Relaxed structures from a DFT study of In at the coincidence interface of Cu(111) with Ta-terminated trigonal Ta2N(0001)

They can include metastable forms and reference structures, such as a clean host or a free molecule. Learned potentials proposed many of the starting structures, and made any amorphous part.

A periodic cell (Cu90InN18Ta36), relaxed in r2SCAN with the first 31 atoms held:
145
Lattice="8.849 2.1896 0 -6.3207 6.5687 0 0 0 24.4581" pbc="T T T"
N 0.414 4.614 19.546
N 3.371 5.349 19.546
N 1.256 7.543 19.546
N -0.437 1.718 19.59
N 2.528 2.434 19.555
N 5.494 3.158 19.59
N -2.545 3.871 19.59
N -4.647 6.081 19.555
N -1.689 6.802 19.555
Ta 1.271 1.219 20.847
Ta 4.208 1.929 20.847
Ta -2.966 5.6 20.847
Ta 7.206 2.64 20.903
Ta -0.844 3.46 20.903
Ta 2.095 4.14 20.853
Ta 4.999 4.837 20.903
Ta 0.005 6.324 20.853
Ta 2.941 7.042 20.853
Cu 0.53 4.938 23.033
Cu 3.032 5.288 23.033
Cu -3.376 7.295 23.031
Cu 1.479 7.28 23.033
Cu 0.284 0.52 23.115
Cu 1.645 2.766 23.072
Cu 4.096 3.133 23.115
Cu -1.868 5.094 23.115
Cu -4.493 5.151 23.072
Cu -0.961 7.4 23.072
Cu -0.794 2.678 23.284
Cu 6.504 2.988 23.284
Cu 5.651 5.271 23.284
Cu 2.955 2.176 0.709
Cu -0.807 4.322 0.749
Cu 1.735 4.361 0.672
Cu 4.229 4.435 0.749
Cu 0.375 6.521 0.673
Cu -4.644 6.576 0.714
Cu -2.127 6.553 0.709
Cu 2.926 6.617 0.677
Cu 0.462 2.134 0.8
Cu 5.404 2.166 0.796
Cu 7.937 2.171 0.752
Cu -3.359 4.438 0.799
Cu 6.737 4.371 0.872
Cu -0.836 1.438 2.833
Cu 1.691 1.446 2.815
Cu 4.193 1.43 2.807
Cu -2.115 3.649 2.826
Cu 0.43 3.648 2.797
Cu 2.943 3.637 2.775
Cu 5.456 3.625 2.823
Cu -3.388 5.841 2.813
Cu -0.855 5.822 2.779
Cu 1.674 5.828 2.759
Cu 4.19 5.839 2.798
Cu 0.409 7.996 2.798
Cu 2.938 8.018 2.791
Cu 4.196 2.901 4.843
Cu -2.115 5.081 4.85
Cu 5.463 5.08 4.844
Cu 0.408 0.707 4.87
Cu -0.848 2.91 4.854
Cu 1.667 2.917 4.852
Cu 6.739 2.894 4.852
Cu -4.654 5.08 4.864
Cu 0.409 5.104 4.87
Cu 2.925 5.094 4.855
Cu -3.388 7.276 4.856
Cu -0.847 7.274 4.85
Cu 1.675 7.275 4.876
Cu 0.399 2.178 6.906
Cu 2.932 2.184 6.863
Cu 5.477 2.17 6.877
Cu 7.969 2.168 6.948
Cu -3.383 4.311 6.891
Cu -0.843 4.339 6.938
Cu 4.199 4.372 6.897
Cu 6.75 4.359 6.888
Cu -4.67 6.537 6.897
Cu -2.113 6.5 6.859
Cu 1.665 4.374 6.951
Cu 0.401 6.549 6.982
Cu 2.928 6.547 6.97
Cu 4.207 1.349 8.792
Cu -3.429 5.742 8.848
Cu 1.677 1.47 8.877
Cu 2.996 3.659 8.944
Cu 5.522 3.659 8.887
Cu -0.85 1.469 9.003
Cu -2.122 3.596 9
Cu -0.876 5.717 9.016
Cu 4.196 5.849 9.049
Cu 2.855 8.066 9.014
Cu 0.455 3.598 9.053
Cu 1.666 5.82 9.09
Cu 0.345 7.993 9.081
Cu -3.404 7.158 10.728
In 4.516 2.612 11.016
Cu 0.561 1.048 11.089
Cu 1.985 2.96 11.092
Cu -2.47 4.962 11.086
Cu -4.912 5.303 11.1
Cu 7.03 2.931 11.19
Cu -0.894 3.022 11.165
Cu 0.521 4.923 11.201
Cu 5.427 5.017 11.151
Cu 3.021 5.193 11.206
Cu -0.93 6.806 11.183
Cu 1.523 7.268 11.195
Ta 2.935 0.745 13.248
Ta 5.93 1.483 13.397
Ta 0.798 2.936 13.365
Ta 3.733 3.7 13.431
Ta 6.727 4.388 13.4
Ta -1.241 5.117 13.357
Ta 1.674 5.843 13.399
Ta 4.633 6.543 13.357
Ta 2.511 8.723 13.352
N -4.623 6.096 14.631
N -1.714 6.825 14.637
N -0.425 1.689 14.655
N 2.509 2.41 14.651
N 5.455 3.175 14.676
N -2.532 3.915 14.664
N 0.412 4.627 14.688
N 3.36 5.39 14.704
N 1.266 7.545 14.695
Ta 1.257 1.221 15.925
Ta 4.202 1.95 15.932
Ta 7.153 2.688 15.949
Ta -0.855 3.412 15.94
Ta 2.096 4.138 15.946
Ta -2.956 5.61 15.925
Ta -0.013 6.335 15.944
Ta 5.052 4.876 15.95
Ta 2.946 7.068 15.953
Ta 5.891 1.46 18.291
Ta 8.844 2.193 18.295
Ta 0.835 2.912 18.289
Ta 3.792 3.641 18.291
Ta 6.736 4.375 18.314
Ta -1.275 5.1 18.291
Ta 1.679 5.835 18.284
Ta 4.635 6.564 18.294
Ta -3.377 7.294 18.285

A periodic cell (Cu90InN18Ta36), relaxed in r2SCAN with the first 31 atoms held:
145
Lattice="8.849 2.1896 0 -6.3207 6.5687 0 0 0 24.4581" pbc="T T T"
N 0.414 4.614 19.546
N 3.371 5.349 19.546
N 1.256 7.543 19.546
N -0.437 1.718 19.59
N 2.528 2.434 19.555
N 5.494 3.158 19.59
N -2.545 3.871 19.59
N -4.647 6.081 19.555
N -1.689 6.802 19.555
Ta 1.271 1.219 20.847
Ta 4.208 1.929 20.847
Ta -2.966 5.6 20.847
Ta 7.206 2.64 20.903
Ta -0.844 3.46 20.903
Ta 2.095 4.14 20.853
Ta 4.999 4.837 20.903
Ta 0.005 6.324 20.853
Ta 2.941 7.042 20.853
Cu 0.53 4.938 23.033
Cu 3.032 5.288 23.033
Cu -3.376 7.295 23.031
Cu 1.479 7.28 23.033
Cu 0.284 0.52 23.115
Cu 1.645 2.766 23.072
Cu 4.096 3.133 23.115
Cu -1.868 5.094 23.115
Cu -4.493 5.151 23.072
Cu -0.961 7.4 23.072
Cu -0.794 2.678 23.284
Cu 6.504 2.988 23.284
Cu 5.651 5.271 23.284
Cu 2.958 2.185 0.707
Cu 7.938 2.179 0.749
Cu -0.806 4.33 0.748
Cu 1.736 4.368 0.674
Cu 4.229 4.441 0.748
Cu 0.378 6.527 0.674
Cu -4.643 6.585 0.707
Cu -2.124 6.56 0.706
Cu 2.927 6.624 0.674
Cu 0.465 2.144 0.795
Cu 5.407 2.172 0.794
Cu -3.36 4.445 0.793
Cu 6.736 4.38 0.868
Cu 4.199 1.445 2.801
Cu -0.833 1.458 2.821
Cu 1.698 1.462 2.802
Cu 5.461 3.638 2.82
Cu -2.119 3.666 2.82
Cu 0.431 3.662 2.795
Cu 2.947 3.652 2.778
Cu -0.849 5.835 2.779
Cu 1.68 5.84 2.764
Cu 4.191 5.849 2.794
Cu -3.386 5.856 2.802
Cu 0.417 8.01 2.795
Cu 2.94 8.033 2.778
Cu 0.413 0.73 4.84
Cu 2.942 0.73 4.839
Cu -0.862 2.938 4.844
Cu 1.671 2.936 4.843
Cu 4.206 2.92 4.841
Cu 6.756 2.92 4.843
Cu -4.654 5.095 4.841
Cu -2.114 5.109 4.841
Cu 5.46 5.09 4.843
Cu -0.834 7.296 4.842
Cu 0.417 5.119 4.876
Cu 2.933 5.106 4.874
Cu 1.685 7.292 4.873
Cu 2.946 2.212 6.848
Cu -4.665 6.56 6.846
Cu -2.098 6.551 6.848
Cu 0.37 2.218 6.856
Cu 5.516 2.211 6.856
Cu 7.998 2.192 6.937
Cu -3.384 4.327 6.856
Cu -0.854 4.375 6.936
Cu 4.208 4.378 6.937
Cu 6.733 4.378 6.908
Cu 1.674 4.381 6.975
Cu 0.417 6.569 6.975
Cu 2.94 6.563 6.974
Cu 1.607 1.533 8.769
Cu 4.308 1.478 8.769
Cu -3.413 5.742 8.772
Cu -0.875 1.489 8.993
Cu -2.131 3.612 8.992
Cu 3.022 3.661 9.01
Cu 5.508 3.653 8.992
Cu -0.879 5.76 9.009
Cu 2.887 8.089 9.009
Cu 0.433 3.636 9.058
Cu 1.676 5.837 9.09
Cu 4.204 5.861 9.056
Cu 0.394 8.015 9.057
In 2.944 0.738 10.7
Cu 0.433 1.084 11.093
Cu 4.5 2.736 11.09
Cu 1.97 3.073 11.124
Cu -2.427 4.955 11.087
Cu -4.914 5.298 11.121
Cu -0.868 6.978 11.119
Cu 6.867 2.918 11.161
Cu -0.916 3.039 11.161
Cu 0.458 4.997 11.198
Cu 5.398 5.001 11.158
Cu 3.018 5.217 11.197
Cu 1.556 7.319 11.198
Ta 2.933 0.732 13.374
Ta 5.919 1.49 13.379
Ta 0.789 2.937 13.377
Ta 3.744 3.681 13.364
Ta 6.728 4.381 13.384
Ta -1.235 5.126 13.364
Ta 1.673 5.84 13.396
Ta 4.63 6.527 13.376
Ta 2.506 8.716 13.368
N -0.434 1.688 14.662
N 2.509 2.435 14.662
N 5.45 3.176 14.663
N -2.524 3.905 14.662
N 0.413 4.626 14.693
N 3.357 5.358 14.693
N -4.643 6.076 14.662
N -1.694 6.822 14.661
N 1.252 7.54 14.693
Ta 1.252 1.219 15.934
Ta 4.203 1.952 15.933
Ta 7.151 2.684 15.944
Ta -0.856 3.408 15.944
Ta 5.05 4.87 15.944
Ta -2.957 5.601 15.933
Ta 2.098 4.134 15.951
Ta -0.014 6.332 15.952
Ta 2.943 7.063 15.953
Ta 5.891 1.46 18.292
Ta 8.843 2.191 18.294
Ta 0.834 2.91 18.291
Ta 3.792 3.641 18.294
Ta 6.736 4.373 18.313
Ta -1.276 5.099 18.293
Ta 1.678 5.834 18.288
Ta 4.634 6.562 18.292
Ta -3.377 7.293 18.283

A slab (Cu91InN18Ta36), relaxed in r2SCAN with the first 31 atoms held:
146
Lattice="8.849 2.1896 0 -6.3207 6.5687 0 0 0 35.14" pbc="T T F"
N -0.431 1.711 12.709
N 2.533 2.427 12.674
N 5.499 3.151 12.709
N -2.539 3.864 12.709
N 0.419 4.607 12.664
N 3.376 5.342 12.664
N -4.642 6.074 12.674
N -1.684 6.795 12.674
N 1.262 7.536 12.664
Ta 1.276 1.212 13.966
Ta 4.213 1.922 13.966
Ta 7.211 2.633 14.022
Ta -0.839 3.453 14.022
Ta 2.1 4.133 13.972
Ta 5.005 4.83 14.022
Ta -2.961 5.592 13.966
Ta 0.01 6.317 13.972
Ta 2.946 7.035 13.972
Cu 0.289 0.513 16.234
Cu 1.651 2.758 16.191
Cu 4.101 3.126 16.234
Cu 0.535 4.931 16.152
Cu -4.488 5.143 16.191
Cu -1.862 5.087 16.234
Cu 3.038 5.28 16.152
Cu -3.371 7.288 16.15
Cu 1.484 7.273 16.152
Cu -0.956 7.393 16.191
Cu -0.789 2.671 16.403
Cu 6.509 2.981 16.403
Cu 5.657 5.264 16.403
In 0.002 6.319 4.114
Ta 5.892 1.477 6.486
Ta 0.838 2.915 6.494
Ta 3.794 3.645 6.499
Ta 6.736 4.373 6.495
Ta -1.284 5.083 6.486
Ta 1.706 5.824 6.494
Ta 4.634 6.558 6.5
Ta -3.37 7.29 6.493
Ta 2.523 8.75 6.494
N -0.421 1.694 7.777
N 2.524 2.421 7.777
N 5.476 3.164 7.785
N -2.535 3.876 7.784
N 0.419 4.605 7.775
N 3.381 5.341 7.786
N -4.638 6.078 7.777
N -1.694 6.806 7.775
N 1.266 7.541 7.775
Ta 1.263 1.208 9.045
Ta 4.21 1.939 9.048
Ta -2.954 5.587 9.047
Ta -0.002 6.315 9.024
Ta 2.95 7.049 9.05
Ta 7.163 2.669 9.051
Ta -0.843 3.394 9.051
Ta 2.108 4.125 9.05
Ta 5.057 4.858 9.057
Ta 0.838 2.906 11.402
Ta 3.796 3.633 11.405
Ta 6.743 4.368 11.424
Ta -1.268 5.098 11.395
Ta 1.684 5.829 11.385
Ta 4.64 6.556 11.404
Ta -3.37 7.287 11.394
Ta -0.422 8.021 11.394
Ta 2.529 8.752 11.402
Cu 2.961 2.17 18.298
Cu 7.943 2.167 18.341
Cu -0.801 4.317 18.341
Cu 1.74 4.351 18.257
Cu 4.237 4.427 18.341
Cu 0.381 6.517 18.257
Cu -4.635 6.569 18.299
Cu -2.119 6.55 18.299
Cu 2.935 6.611 18.258
Cu 0.466 2.125 18.391
Cu 5.411 2.165 18.39
Cu -3.348 4.43 18.392
Cu 6.743 4.367 18.47
Cu 1.684 5.821 20.335
Cu -0.832 1.434 20.443
Cu 1.702 1.436 20.415
Cu 4.198 1.43 20.415
Cu -2.106 3.648 20.444
Cu 0.437 3.632 20.395
Cu 2.952 3.63 20.375
Cu 5.463 3.627 20.443
Cu -3.376 5.841 20.416
Cu -0.848 5.82 20.376
Cu 4.203 5.838 20.395
Cu 0.412 7.996 20.395
Cu 2.948 8.016 20.376
Cu 0.419 5.091 22.444
Cu 2.94 5.084 22.444
Cu 1.684 7.269 22.443
Cu 0.424 0.699 22.477
Cu -0.842 2.898 22.482
Cu 1.683 2.896 22.465
Cu 4.201 2.893 22.478
Cu 6.739 2.889 22.481
Cu -4.641 5.086 22.465
Cu -2.11 5.095 22.478
Cu 5.47 5.087 22.481
Cu -3.375 7.275 22.489
Cu -0.848 7.274 22.466
Cu 0.416 2.164 24.538
Cu 2.94 2.168 24.543
Cu 5.469 2.167 24.538
Cu 8.001 2.16 24.531
Cu -3.377 4.357 24.537
Cu -0.846 4.359 24.53
Cu 1.677 4.357 24.521
Cu 4.202 4.357 24.531
Cu 6.735 4.355 24.539
Cu -4.641 6.542 24.543
Cu -2.112 6.548 24.543
Cu 0.416 6.546 24.521
Cu 2.943 6.543 24.521
Cu -0.852 1.426 26.592
Cu 1.675 1.428 26.598
Cu 4.204 1.43 26.599
Cu -2.114 3.62 26.592
Cu 0.412 3.619 26.589
Cu 2.937 3.62 26.592
Cu 5.465 3.621 26.592
Cu -3.379 5.808 26.599
Cu -0.85 5.81 26.591
Cu 1.676 5.809 26.585
Cu 4.203 5.809 26.59
Cu 0.412 7.997 26.59
Cu 2.941 7.995 26.592
Cu 0.411 0.696 28.637
Cu -0.852 2.886 28.634
Cu 1.674 2.886 28.636
Cu 4.203 2.888 28.637
Cu 6.731 2.887 28.633
Cu -4.645 5.075 28.637
Cu -2.115 5.077 28.637
Cu 0.413 5.076 28.632
Cu 2.939 5.076 28.633
Cu 5.468 5.077 28.634
Cu -3.381 7.266 28.641
Cu -0.851 7.266 28.635
Cu 1.676 7.265 28.633

A slab (Cu90InN18Ta36), relaxed in r2SCAN with the first 31 atoms held:
145
Lattice="8.849 2.1896 0 -6.3207 6.5687 0 0 0 35.14" pbc="T T F"
N -0.431 1.711 12.709
N 2.533 2.427 12.674
N 5.499 3.151 12.709
N -2.539 3.864 12.709
N 0.419 4.607 12.664
N 3.376 5.342 12.664
N -4.642 6.074 12.674
N -1.684 6.795 12.674
N 1.262 7.536 12.664
Ta 1.276 1.212 13.966
Ta 4.213 1.922 13.966
Ta 7.211 2.633 14.022
Ta -0.839 3.453 14.022
Ta 2.1 4.133 13.972
Ta 5.005 4.83 14.022
Ta -2.961 5.592 13.966
Ta 0.01 6.317 13.972
Ta 2.946 7.035 13.972
Cu 0.289 0.513 16.234
Cu 1.651 2.758 16.191
Cu 4.101 3.126 16.234
Cu 0.535 4.931 16.152
Cu -4.488 5.143 16.191
Cu -1.862 5.087 16.234
Cu 3.038 5.28 16.152
Cu -3.371 7.288 16.15
Cu 1.484 7.273 16.152
Cu -0.956 7.393 16.191
Cu -0.789 2.671 16.403
Cu 6.509 2.981 16.403
Cu 5.657 5.264 16.403
Ta 0.841 2.913 6.501
Ta 3.793 3.643 6.501
Ta 6.742 4.373 6.498
Ta -1.265 5.101 6.501
Ta 1.685 5.832 6.507
Ta 4.636 6.561 6.502
Ta -3.372 7.292 6.501
Ta -0.421 8.023 6.502
Ta 2.527 8.753 6.501
N -0.424 1.695 7.778
N 2.528 2.425 7.777
N 5.48 3.157 7.778
N -2.527 3.882 7.778
N 0.42 4.612 7.779
N 3.374 5.344 7.779
N -4.635 6.075 7.777
N -1.686 6.804 7.777
N 1.263 7.537 7.779
Ta 1.265 1.209 9.038
Ta 4.215 1.938 9.038
Ta 7.163 2.668 9.042
Ta -0.842 3.397 9.042
Ta 2.109 4.128 9.041
Ta 5.057 4.858 9.042
Ta -2.95 5.587 9.038
Ta 0 6.316 9.041
Ta 2.949 7.048 9.041
Ta 0.839 2.905 11.396
Ta 3.796 3.634 11.397
Ta 6.742 4.368 11.416
Ta -1.27 5.096 11.397
Ta 1.685 5.827 11.387
Ta 4.64 6.555 11.396
Ta -3.371 7.287 11.388
Ta -0.422 8.023 11.396
Ta 2.53 8.753 11.396
Cu 2.961 2.17 18.296
Cu 7.942 2.167 18.338
Cu -0.801 4.317 18.339
Cu 1.74 4.351 18.255
Cu 4.236 4.427 18.338
Cu 0.38 6.517 18.255
Cu -4.635 6.569 18.297
Cu -2.119 6.55 18.297
Cu 2.935 6.611 18.255
Cu 0.466 2.125 18.389
Cu 5.41 2.166 18.388
Cu -3.348 4.431 18.391
Cu 6.742 4.367 18.466
Cu 1.684 5.822 20.332
Cu -0.833 1.433 20.439
Cu 1.702 1.437 20.412
Cu 4.199 1.431 20.411
Cu -2.105 3.648 20.439
Cu 0.438 3.633 20.391
Cu 2.953 3.631 20.371
Cu 5.463 3.628 20.438
Cu -3.376 5.841 20.413
Cu -0.847 5.819 20.372
Cu 4.203 5.838 20.39
Cu 0.413 7.996 20.389
Cu 2.947 8.016 20.372
Cu 0.419 5.089 22.438
Cu 2.94 5.084 22.437
Cu 1.684 7.268 22.438
Cu 0.424 0.699 22.47
Cu -0.842 2.897 22.474
Cu 1.684 2.896 22.458
Cu 4.202 2.892 22.471
Cu 6.739 2.888 22.475
Cu -4.641 5.085 22.458
Cu -2.109 5.093 22.471
Cu 5.471 5.087 22.475
Cu -3.375 7.274 22.484
Cu -0.847 7.272 22.459
Cu 0.417 2.163 24.527
Cu 2.941 2.166 24.534
Cu 5.47 2.163 24.528
Cu 8.002 2.158 24.524
Cu -3.378 4.356 24.529
Cu -0.846 4.358 24.523
Cu 1.678 4.355 24.514
Cu 4.202 4.356 24.523
Cu 6.735 4.354 24.533
Cu -4.641 6.541 24.536
Cu -2.112 6.546 24.535
Cu 0.415 6.543 24.514
Cu 2.943 6.542 24.515
Cu -0.848 1.425 26.577
Cu 1.682 1.423 26.597
Cu 4.196 1.425 26.597
Cu -2.116 3.623 26.577
Cu 0.411 3.617 26.578
Cu 2.935 3.611 26.583
Cu 5.462 3.616 26.578
Cu -3.379 5.816 26.598
Cu -0.856 5.814 26.583
Cu 1.675 5.807 26.572
Cu 4.204 5.808 26.58
Cu 0.41 7.997 26.579
Cu 2.948 7.997 26.584
Cu 0.367 0.689 28.635
Cu -0.857 2.878 28.616
Cu 1.649 2.917 28.635
Cu 4.219 2.924 28.635
Cu 6.726 2.889 28.615
Cu -4.663 5.035 28.636
Cu -2.091 5.04 28.635
Cu 0.414 5.077 28.616
Cu 2.933 5.073 28.617
Cu 5.473 5.076 28.616
Cu -0.812 7.267 28.634
Cu 1.677 7.257 28.615
In -3.382 7.263 29.294

A slab (Cu91InN18Ta36), relaxed in r2SCAN with the first 31 atoms held:
146
Lattice="8.849 2.1896 0 -6.3207 6.5687 0 0 0 35.14" pbc="T T F"
N -0.431 1.711 12.709
N 2.533 2.427 12.674
N 5.499 3.151 12.709
N -2.539 3.864 12.709
N 0.419 4.607 12.664
N 3.376 5.342 12.664
N -4.642 6.074 12.674
N -1.684 6.795 12.674
N 1.262 7.536 12.664
Ta 1.276 1.212 13.966
Ta 4.213 1.922 13.966
Ta 7.211 2.633 14.022
Ta -0.839 3.453 14.022
Ta 2.1 4.133 13.972
Ta 5.005 4.83 14.022
Ta -2.961 5.592 13.966
Ta 0.01 6.317 13.972
Ta 2.946 7.035 13.972
Cu 0.289 0.513 16.234
Cu 1.651 2.758 16.191
Cu 4.101 3.126 16.234
Cu 0.535 4.931 16.152
Cu -4.488 5.143 16.191
Cu -1.862 5.087 16.234
Cu 3.038 5.28 16.152
Cu -3.371 7.288 16.15
Cu 1.484 7.273 16.152
Cu -0.956 7.393 16.191
Cu -0.789 2.671 16.403
Cu 6.509 2.981 16.403
Cu 5.657 5.264 16.403
In -1.665 6.782 4.086
Ta 5.907 1.462 6.498
Ta 0.84 2.909 6.5
Ta 3.795 3.638 6.488
Ta 6.745 4.37 6.496
Ta -1.262 5.085 6.498
Ta 1.683 5.831 6.494
Ta 4.639 6.562 6.488
Ta -3.38 7.294 6.496
Ta 2.527 8.753 6.501
N -0.423 1.694 7.783
N 2.527 2.431 7.781
N 5.478 3.164 7.782
N -2.534 3.874 7.782
N 0.429 4.608 7.782
N 3.375 5.342 7.768
N -4.64 6.068 7.78
N -1.685 6.803 7.796
N 1.272 7.532 7.782
Ta 1.266 1.207 9.04
Ta 4.213 1.943 9.047
Ta 7.162 2.665 9.044
Ta -0.842 3.397 9.043
Ta 2.11 4.128 9.048
Ta 5.056 4.858 9.05
Ta -2.954 5.582 9.046
Ta 0.005 6.314 9.048
Ta 2.95 7.045 9.047
Ta 0.838 2.905 11.399
Ta 3.797 3.633 11.403
Ta 6.742 4.368 11.42
Ta -1.269 5.096 11.397
Ta 1.685 5.828 11.39
Ta 4.641 6.556 11.401
Ta -3.371 7.287 11.389
Ta -0.421 8.022 11.396
Ta 2.53 8.753 11.399
Cu 2.961 2.169 18.295
Cu 7.942 2.166 18.338
Cu -0.801 4.316 18.339
Cu 1.741 4.35 18.254
Cu 4.237 4.427 18.338
Cu -2.119 6.55 18.296
Cu 0.38 6.516 18.254
Cu -4.634 6.569 18.297
Cu 2.935 6.611 18.256
Cu 0.467 2.124 18.388
Cu 5.411 2.165 18.388
Cu -3.348 4.43 18.39
Cu 6.743 4.367 18.467
Cu 1.684 5.82 20.33
Cu -0.832 1.433 20.438
Cu 1.702 1.435 20.411
Cu 4.199 1.429 20.41
Cu -2.106 3.647 20.439
Cu 0.438 3.631 20.39
Cu 2.952 3.629 20.371
Cu 5.463 3.626 20.438
Cu -3.376 5.84 20.412
Cu -0.848 5.819 20.371
Cu 4.204 5.837 20.39
Cu 0.412 7.995 20.39
Cu 2.949 8.015 20.372
Cu 0.42 5.089 22.437
Cu 2.94 5.083 22.436
Cu 1.685 7.268 22.436
Cu 0.425 0.698 22.47
Cu -0.842 2.897 22.474
Cu 1.683 2.895 22.459
Cu 4.202 2.891 22.471
Cu 6.739 2.888 22.473
Cu -4.64 5.084 22.458
Cu -2.109 5.093 22.471
Cu 5.47 5.086 22.474
Cu -3.375 7.274 22.483
Cu -0.847 7.272 22.459
Cu 0.416 2.162 24.529
Cu 2.94 2.166 24.534
Cu 5.469 2.165 24.529
Cu 8.001 2.158 24.522
Cu -3.377 4.356 24.529
Cu -0.846 4.357 24.521
Cu 1.677 4.356 24.512
Cu 4.202 4.356 24.522
Cu 6.735 4.353 24.53
Cu -4.64 6.54 24.534
Cu -2.111 6.546 24.534
Cu 0.416 6.544 24.512
Cu 2.943 6.542 24.512
Cu -0.852 1.424 26.581
Cu 1.676 1.425 26.588
Cu 4.204 1.428 26.588
Cu -2.113 3.618 26.581
Cu 0.413 3.617 26.578
Cu 2.937 3.618 26.581
Cu 5.466 3.619 26.582
Cu -3.379 5.806 26.588
Cu -0.849 5.808 26.581
Cu 1.676 5.807 26.574
Cu 4.203 5.807 26.58
Cu 0.412 7.995 26.579
Cu 2.941 7.993 26.582
Cu 0.411 0.693 28.625
Cu -0.852 2.884 28.621
Cu 1.675 2.884 28.624
Cu 4.203 2.886 28.624
Cu 6.732 2.885 28.621
Cu -4.644 5.073 28.625
Cu -2.114 5.074 28.624
Cu 0.413 5.074 28.62
Cu 2.94 5.074 28.621
Cu 5.469 5.075 28.622
Cu -3.38 7.263 28.629
Cu -0.851 7.264 28.623
Cu 1.676 7.263 28.62

A slab (Cu90InN18Ta36), relaxed in r2SCAN with the first 31 atoms held:
145
Lattice="8.849 2.1896 0 -6.3207 6.5687 0 0 0 35.14" pbc="T T F"
N -0.431 1.711 12.709
N 2.533 2.427 12.674
N 5.499 3.151 12.709
N -2.539 3.864 12.709
N 0.419 4.607 12.664
N 3.376 5.342 12.664
N -4.642 6.074 12.674
N -1.684 6.795 12.674
N 1.262 7.536 12.664
Ta 1.276 1.212 13.966
Ta 4.213 1.922 13.966
Ta 7.211 2.633 14.022
Ta -0.839 3.453 14.022
Ta 2.1 4.133 13.972
Ta 5.005 4.83 14.022
Ta -2.961 5.592 13.966
Ta 0.01 6.317 13.972
Ta 2.946 7.035 13.972
Cu 0.289 0.513 16.234
Cu 1.651 2.758 16.191
Cu 4.101 3.126 16.234
Cu 0.535 4.931 16.152
Cu -4.488 5.143 16.191
Cu -1.862 5.087 16.234
Cu 3.038 5.28 16.152
Cu -3.371 7.288 16.15
Cu 1.484 7.273 16.152
Cu -0.956 7.393 16.191
Cu -0.789 2.671 16.403
Cu 6.509 2.981 16.403
Cu 5.657 5.264 16.403
Ta 0.84 2.911 6.503
Ta 3.793 3.642 6.503
Ta 6.741 4.371 6.499
Ta -1.265 5.099 6.503
Ta 1.685 5.831 6.508
Ta 4.635 6.559 6.503
Ta -3.372 7.29 6.502
Ta -0.421 8.021 6.503
Ta 2.526 8.751 6.503
N -0.424 1.694 7.779
N 2.528 2.423 7.779
N 5.479 3.155 7.78
N -2.528 3.881 7.78
N 0.419 4.611 7.78
N 3.374 5.342 7.78
N -4.635 6.073 7.779
N -1.686 6.803 7.779
N 1.263 7.535 7.78
Ta 1.264 1.207 9.039
Ta 4.214 1.936 9.039
Ta 7.163 2.666 9.043
Ta -0.842 3.395 9.043
Ta 2.108 4.126 9.042
Ta 5.057 4.856 9.043
Ta -2.95 5.585 9.039
Ta 0 6.314 9.042
Ta 2.949 7.046 9.042
Ta 0.838 2.905 11.396
Ta 3.797 3.634 11.398
Ta 6.742 4.368 11.417
Ta -1.27 5.096 11.397
Ta 1.685 5.827 11.388
Ta 4.64 6.555 11.396
Ta -3.371 7.287 11.389
Ta -0.422 8.022 11.396
Ta 2.53 8.753 11.397
Cu 2.963 2.177 18.295
Cu 7.945 2.175 18.341
Cu -0.799 4.325 18.34
Cu 1.742 4.358 18.254
Cu 4.239 4.434 18.34
Cu 0.383 6.526 18.255
Cu -4.631 6.576 18.295
Cu -2.116 6.559 18.295
Cu 2.939 6.619 18.254
Cu 0.467 2.132 18.391
Cu 5.413 2.175 18.391
Cu -3.343 4.438 18.389
Cu 6.745 4.375 18.473
Cu 1.69 5.835 20.326
Cu -0.827 1.447 20.449
Cu 1.705 1.446 20.409
Cu 4.201 1.448 20.409
Cu 0.44 3.645 20.392
Cu 2.955 3.642 20.37
Cu 5.468 3.642 20.449
Cu -2.099 3.662 20.448
Cu -0.842 5.837 20.371
Cu 4.212 5.849 20.391
Cu -3.365 5.855 20.409
Cu 0.418 8.014 20.392
Cu 2.957 8.028 20.37
Cu -4.617 5.105 22.45
Cu 0.425 5.107 22.431
Cu 2.95 5.1 22.43
Cu 1.694 7.288 22.43
Cu 0.431 0.707 22.48
Cu -0.834 2.913 22.492
Cu 1.686 2.898 22.451
Cu 4.203 2.916 22.48
Cu 6.745 2.908 22.492
Cu -2.093 5.114 22.48
Cu 5.481 5.105 22.492
Cu -3.367 7.291 22.482
Cu -0.849 7.303 22.451
Cu 0.421 2.165 24.546
Cu 2.949 2.179 24.541
Cu 5.465 2.201 24.547
Cu 8.007 2.178 24.547
Cu 1.688 4.335 24.473
Cu -3.347 4.382 24.546
Cu -0.831 4.377 24.545
Cu 4.213 4.383 24.546
Cu -4.623 6.566 24.542
Cu -2.109 6.573 24.541
Cu 0.39 6.588 24.474
Cu 2.99 6.583 24.475
Cu -2.103 2.186 24.562
Cu 4.215 1.446 26.615
Cu -0.85 1.451 26.625
Cu 1.695 1.459 26.616
Cu -2.098 3.639 26.625
Cu 0.389 3.581 26.621
Cu 2.99 3.585 26.619
Cu 5.48 3.654 26.625
Cu -3.377 5.838 26.616
Cu -0.913 5.829 26.619
Cu 4.286 5.837 26.622
Cu 0.385 8.084 26.622
Cu 2.982 8.088 26.622
In 1.686 5.834 26.652
Cu 0.427 0.747 28.68
Cu -0.85 2.91 28.688
Cu 1.693 2.924 28.676
Cu 4.232 2.899 28.678
Cu 6.745 2.923 28.688
Cu -4.646 5.104 28.676
Cu -2.127 5.096 28.679
Cu 5.486 5.098 28.689
Cu -3.37 7.293 28.659
Cu -0.835 7.282 28.674
Cu 0.379 5.078 28.8
Cu 2.994 5.077 28.8
Cu 1.688 7.343 28.801
